Relaxed structures: Pnma LaAsTe(001) on Fm-3m CaS(100)

1 cell of LaAsTe(001) on 2 of CaS(100), with [010] along [011]; the film is strained by +1.8% and −3.9% in the plane and +0.7% along its normal. The learned potential PET-MAD placed the film on the substrate, for up to three pairs of terminations. DFT then relaxed up to 6 Å on each side of the interface, with the rest of the substrate held and the rest of the film rigid, and the same atoms of each slab alone.

The strained slab of Pnma LaAsTe(001) alone (10 As, 10 La and 10 Te atoms), relaxed in r2SCAN+rVV10:
30
Lattice="4.0193 0 0 0 8.0386 0 0 0 38.4" pbc="T T F"
Te 0.021 7.307 7.052
La 2.031 1.567 7.514
As 2.03 4.644 8.205
As 0.021 3.326 9.213
La 0.021 6.209 10.278
Te 2.03 0.647 10.484
La 0.021 2.274 12.385
Te 2.03 4.8 12.408
As 0.02 7.435 13.552
As 2.034 0.681 14.419
Te 0.017 3.321 15.569
La 2.029 5.848 15.596
La 2.027 1.829 17.595
Te 0.018 7.343 17.625
As 2.03 4.702 18.772
As 0.017 3.417 19.642
Te 2.033 0.784 20.782
La 0.02 6.295 20.807
La 0.021 2.274 22.816
Te 2.03 4.8 22.839
As 0.02 7.435 23.983
As 2.034 0.681 24.85
Te 0.017 3.321 26
La 2.029 5.848 26.027
Te 0.019 7.48 27.888
La 2.027 1.906 28.139
As 2.029 4.741 29.238
As 0.015 3.483 30.204
La 0.02 6.532 30.836
Te 2.024 0.739 31.416
